Relaxed surfaces of Sr2RuO5 (Pnma)

Miller indices refer to the conventional cell with roughly a = 7.2 Å, b = 5.5 Å, c = 11.1 Å. A slab's termination, or an adsorbate's site, needn't be the most stable one. Unless it was free, the lattice is the bulk crystal's, which may come from another functional.

A (100) slab (80 O, 16 Ru and 32 Sr atoms), relaxed in r2SCAN with the first 52 atoms held:
128
Lattice="10.8569 0 0 0 11.0835 0 0 0 29.5173" pbc="T T F"
O 4.182 2.798 12.298
O 4.191 5.506 12.285
O 4.182 8.339 12.298
O 4.191 11.047 12.285
Sr 6.334 1.39 12.546
Sr 6.334 6.932 12.546
Ru 10.164 1.372 12.577
Ru 10.164 6.914 12.577
O 6.546 4.143 12.829
O 6.546 9.685 12.829
O 1.117 1.389 13.159
O 1.117 6.93 13.159
Sr 0.905 4.141 13.442
Ru 4.736 4.159 13.411
Sr 0.905 9.683 13.442
Ru 4.736 9.701 13.411
O 9.62 0.026 13.703
O 9.61 2.734 13.69
O 9.62 5.568 13.703
O 9.61 8.276 13.69
Sr 3.189 1.388 14.511
O 3.271 4.148 14.516
Sr 3.189 6.93 14.511
O 3.271 9.69 14.516
O 5.428 2.761 14.759
O 5.428 5.531 14.759
O 5.428 8.302 14.759
O 5.428 11.073 14.759
O 7.586 1.373 15.001
Sr 7.667 4.133 15.006
O 7.586 6.914 15.001
Sr 7.667 9.675 15.006
O 1.246 2.787 15.827
O 1.237 5.495 15.814
O 1.246 8.329 15.827
O 1.237 11.037 15.814
Ru 6.121 1.362 16.107
Sr 9.951 1.38 16.076
Ru 6.121 6.903 16.107
Sr 9.951 6.922 16.076
O 9.74 4.133 16.358
O 9.74 9.674 16.358
O 4.311 1.378 16.688
O 4.311 6.92 16.688
Ru 0.692 4.149 16.94
Ru 0.692 9.691 16.94
Sr 4.523 4.131 16.971
Sr 4.523 9.672 16.971
O 6.666 0.015 17.233
O 6.675 2.724 17.22
O 6.666 5.557 17.233
O 6.675 8.265 17.22
O 5.227 2.477 7.248
O 5.227 8.019 7.249
Sr 7.77 4.161 7.666
Sr 7.77 9.702 7.666
O 7.744 1.331 7.824
O 7.744 6.872 7.824
O 5.82 5.33 8.312
O 5.82 10.871 8.312
Ru 5.986 1.604 8.476
Ru 5.986 7.146 8.476
O 0.875 2.832 8.707
O 0.875 8.374 8.708
O 1.077 0.11 8.876
O 1.077 5.652 8.876
O 9.515 4.335 9.156
O 9.515 9.877 9.156
Sr 9.752 1.385 9.313
Sr 9.752 6.927 9.313
O 6.788 2.887 9.585
O 6.788 8.429 9.585
Ru 0.608 4.204 9.77
Ru 0.608 9.746 9.77
O 4.774 1.416 9.861
O 4.774 6.958 9.861
Sr 4.61 4.182 10.157
Sr 4.61 9.723 10.157
O 2.282 4.05 10.621
O 2.282 9.591 10.621
Sr 2.266 1.423 10.871
Sr 2.266 6.965 10.871
O 10.782 2.762 11.169
O 10.782 8.304 11.169
O 0.016 5.433 11.282
O 0.016 10.975 11.282
O 8.532 1.267 11.513
Sr 8.696 4.105 11.516
O 8.532 6.809 11.513
Sr 8.696 9.647 11.516
Sr 2.166 1.318 18.015
O 2.325 4.063 18.009
Sr 2.166 6.859 18.015
O 2.325 9.604 18.009
O 10.85 2.661 18.282
O 0.066 5.526 18.306
O 10.85 8.203 18.282
O 0.065 11.068 18.306
Sr 8.59 4.217 18.652
Sr 8.59 9.759 18.652
O 8.568 1.346 18.875
O 8.568 6.887 18.874
Sr 6.237 1.434 19.355
Sr 6.237 6.976 19.355
O 6.052 4.192 19.63
O 6.051 9.733 19.63
Ru 10.232 1.467 19.751
Ru 10.232 7.009 19.751
O 4.052 0.144 19.929
O 4.052 5.686 19.929
Sr 1.093 4.172 20.206
Sr 1.093 9.714 20.206
O 1.32 1.543 20.38
O 1.32 7.085 20.38
O 9.93 0.023 20.717
O 9.77 2.858 20.72
O 9.929 5.564 20.717
O 9.769 8.4 20.72
Ru 4.857 4.396 21.028
Ru 4.857 9.938 21.028
O 5.029 2.578 21.204
O 5.029 8.12 21.204
O 3.103 4.114 21.685
O 3.103 9.655 21.685
Sr 3.083 1.406 21.856
Sr 3.083 6.948 21.856
O 5.624 5.27 22.249
O 5.624 10.811 22.249

A (100) slab (80 O, 16 Ru and 32 Sr atoms), relaxed in r2SCAN with the first 64 atoms held:
128
Lattice="10.8569 0 0 0 11.0835 0 0 0 30.9363" pbc="T T F"
O 1.117 1.389 12.104
O 1.117 6.93 12.104
Sr 0.905 4.141 12.386
Ru 4.736 4.159 12.356
Sr 0.905 9.683 12.386
Ru 4.736 9.701 12.356
O 9.62 0.026 12.648
O 9.61 2.734 12.635
O 9.62 5.568 12.648
O 9.61 8.276 12.635
Sr 3.189 1.388 13.456
O 3.271 4.148 13.461
Sr 3.189 6.93 13.456
O 3.271 9.69 13.461
O 5.428 2.761 13.703
O 5.428 5.531 13.703
O 5.428 8.302 13.703
O 5.428 11.073 13.703
O 7.586 1.373 13.946
O 7.586 6.914 13.946
Sr 7.667 4.133 13.951
Sr 7.667 9.675 13.951
O 1.246 2.787 14.772
O 1.237 5.495 14.759
O 1.246 8.329 14.772
O 1.237 11.037 14.759
Sr 9.951 1.38 15.021
Sr 9.951 6.922 15.021
Ru 6.121 1.362 15.051
Ru 6.121 6.903 15.051
O 9.74 4.133 15.303
O 9.74 9.674 15.303
O 4.311 1.378 15.633
O 4.311 6.92 15.633
Ru 0.692 4.149 15.885
Sr 4.523 4.131 15.916
Ru 0.692 9.691 15.885
Sr 4.523 9.672 15.916
O 6.666 0.015 16.178
O 6.675 2.724 16.165
O 6.666 5.557 16.178
O 6.675 8.265 16.165
Sr 2.239 1.378 16.985
O 2.157 4.138 16.991
Sr 2.239 6.919 16.985
O 2.157 9.68 16.991
O 0 2.75 17.233
O 0 5.521 17.233
O 0 8.292 17.233
O 0 11.063 17.233
O 8.7 1.362 17.475
Sr 8.618 4.123 17.481
O 8.7 6.904 17.475
Sr 8.618 9.664 17.481
O 4.182 2.777 18.301
O 4.191 5.485 18.288
O 4.182 8.319 18.301
O 4.191 11.027 18.288
Sr 6.334 1.37 18.55
Sr 6.334 6.911 18.55
Ru 10.164 1.351 18.581
Ru 10.164 6.893 18.581
O 6.546 4.122 18.833
O 6.546 9.664 18.833
O 1.266 0.004 7.783
O 1.3 2.766 7.837
O 1.265 5.545 7.783
O 1.3 8.308 7.837
O 9.813 4.141 8.243
O 9.813 9.682 8.243
Sr 10.01 1.411 8.259
Sr 10.01 6.952 8.259
Ru 0.746 4.179 8.786
Ru 0.746 9.721 8.786
Sr 2.336 1.442 9.931
Sr 2.336 6.984 9.93
O 2.024 4.118 10.045
O 2.024 9.66 10.045
O 10.806 0.056 10.14
O 10.806 5.598 10.14
O 10.766 2.746 10.168
O 10.766 8.288 10.168
O 8.473 1.357 10.408
O 8.473 6.898 10.408
Sr 8.74 4.168 10.539
Sr 8.74 9.71 10.539
O 4.17 2.737 11.309
O 4.206 5.508 11.261
O 4.17 8.278 11.309
O 4.206 11.05 11.261
Ru 10.158 1.384 11.497
Ru 10.158 6.925 11.497
Sr 6.359 1.397 11.721
O 6.567 4.094 11.72
Sr 6.359 6.939 11.721
O 6.567 9.636 11.719
O 1.139 1.417 19.217
Sr 0.93 4.114 19.215
O 1.139 6.959 19.217
Sr 0.93 9.655 19.215
Ru 4.73 4.127 19.44
Ru 4.73 9.669 19.44
O 9.598 2.774 19.627
O 9.598 8.316 19.627
O 9.635 0.003 19.675
O 9.635 5.544 19.675
Sr 3.311 1.342 20.397
Sr 3.311 6.884 20.397
O 3.045 4.154 20.528
O 3.045 9.696 20.528
O 5.337 2.765 20.768
O 5.377 5.454 20.796
O 5.337 8.307 20.768
O 5.377 10.996 20.796
O 7.453 1.393 20.892
O 7.453 6.934 20.892
Sr 7.765 4.068 21.006
Sr 7.765 9.61 21.006
Ru 6.175 1.332 22.15
Ru 6.175 6.874 22.15
O 4.384 1.37 22.694
Sr 4.582 4.1 22.678
O 4.384 6.912 22.694
Sr 4.582 9.642 22.678
O 6.729 2.745 23.099
O 6.729 8.287 23.099
O 6.694 5.507 23.154
O 6.694 11.049 23.154

A (001) slab (40 O, 8 Ru and 16 Sr atoms), relaxed in r2SCAN with the first 28 atoms held:
64
Lattice="7.0587 0 0 0.0325 11.0835 0 0 0 25.3064" pbc="T T F"
Ru 4.89 4.166 10.631
Ru 4.906 9.708 10.631
Sr 1.329 4.147 10.844
Sr 1.346 9.689 10.844
O 1.604 1.394 11.056
O 1.62 6.936 11.056
O 5.999 2.801 11.185
O 6.02 5.509 11.176
O 6.015 8.342 11.185
O 6.036 11.05 11.176
O 3.784 4.158 12.096
O 3.8 9.7 12.096
Sr 3.781 1.398 12.178
Sr 3.797 6.939 12.178
Sr 0.252 1.398 13.128
Sr 0.268 6.939 13.128
O 0.254 4.158 13.21
O 0.271 9.7 13.21
O 2.469 2.801 14.121
O 2.49 5.509 14.13
O 2.486 8.342 14.121
O 2.507 11.05 14.13
O 5.133 1.394 14.25
O 5.149 6.936 14.25
Sr 4.859 4.147 14.462
Sr 4.875 9.689 14.462
Ru 1.36 4.166 14.675
Ru 1.376 9.708 14.675
O 3.39 1.402 7.779
O 3.406 6.944 7.779
Sr 3.066 4.15 7.913
Sr 3.082 9.692 7.913
O 1.075 0.057 8.696
O 1.074 2.702 8.675
O 1.091 5.598 8.696
O 1.09 8.244 8.675
O 5.348 4.088 8.835
O 5.364 9.629 8.835
Sr 5.854 1.402 9.069
Sr 5.87 6.944 9.069
Ru 2.232 1.386 9.236
Ru 2.249 6.928 9.236
O 3.527 0.018 9.957
O 3.451 2.818 9.976
O 3.543 5.559 9.957
O 3.467 8.36 9.976
O 7.056 0.018 15.349
O 6.98 2.818 15.331
O 7.073 5.559 15.349
O 6.996 8.36 15.331
Ru 5.762 1.386 16.07
Ru 5.778 6.928 16.07
Sr 2.325 1.402 16.238
Sr 2.341 6.944 16.238
O 1.819 4.088 16.471
O 1.835 9.629 16.471
O 4.604 0.057 16.611
O 4.604 2.702 16.632
O 4.62 5.598 16.611
O 4.62 8.244 16.632
Sr 6.595 4.15 17.394
Sr 6.611 9.692 17.394
O 6.919 1.402 17.528
O 6.936 6.944 17.528

A (010) slab (40 O, 8 Ru and 16 Sr atoms, net moment 3.5 μB), relaxed in r2SCAN with the first 26 atoms held:
64
Lattice="7.0587 0 0 0 10.8569 0 0 0 26.4505" pbc="T T F"
Ru 1.344 0.692 11.833
Sr 4.842 0.905 11.814
O 0.238 2.157 11.825
O 3.768 3.271 11.825
Sr 1.313 4.523 11.814
Ru 4.873 4.736 11.833
O 5.455 6.546 11.815
Sr 3.278 7.667 11.811
Sr 6.807 8.618 11.811
O 1.926 9.74 11.815
O 0 0 13.209
O 2.474 1.237 13.176
O 6.003 4.191 13.176
O 3.529 5.428 13.209
O 1.055 6.666 13.242
O 4.585 9.62 13.242
O 5.133 1.117 14.603
Sr 0.252 2.239 14.606
Sr 3.781 3.189 14.606
O 1.604 4.311 14.603
Ru 2.185 6.121 14.585
Sr 5.746 6.334 14.603
O 3.291 7.586 14.592
O 6.82 8.7 14.592
Sr 2.216 9.951 14.603
Ru 5.715 10.164 14.585
O 0.473 6.267 7.823
O 3.263 6.403 7.82
O 6.792 9.882 7.82
O 4.003 10.018 7.823
Ru 1.915 6.018 8.864
Ru 5.445 10.267 8.864
O 5.03 1.19 9.119
O 1.501 4.238 9.119
Sr 5.453 6.525 9.166
Sr 1.923 9.76 9.166
Sr 0.118 2.274 9.413
Sr 3.647 3.155 9.413
O 1.328 7.333 10.036
O 4.857 8.952 10.036
O 2.308 1.207 10.225
O 5.837 4.221 10.225
O 3.39 5.577 10.325
O 6.92 10.708 10.325
O 7.032 0.024 15.876
O 3.502 5.405 15.876
O 2.4 1.17 16.078
O 5.929 4.258 16.078
O 1.145 6.674 16.064
O 4.674 9.612 16.064
Sr 3.347 7.654 17.096
Sr 6.877 8.631 17.096
O 5.514 6.601 17.174
O 1.985 9.684 17.174
Sr 5.08 1.062 17.292
O 0.435 2.123 17.347
O 3.965 3.305 17.347
Sr 1.551 4.367 17.292
Ru 1.471 0.61 17.604
Ru 5.001 4.819 17.604
O 3.54 5.536 18.454
O 0.011 10.75 18.454
O 2.634 0.977 18.79
O 6.163 4.452 18.79
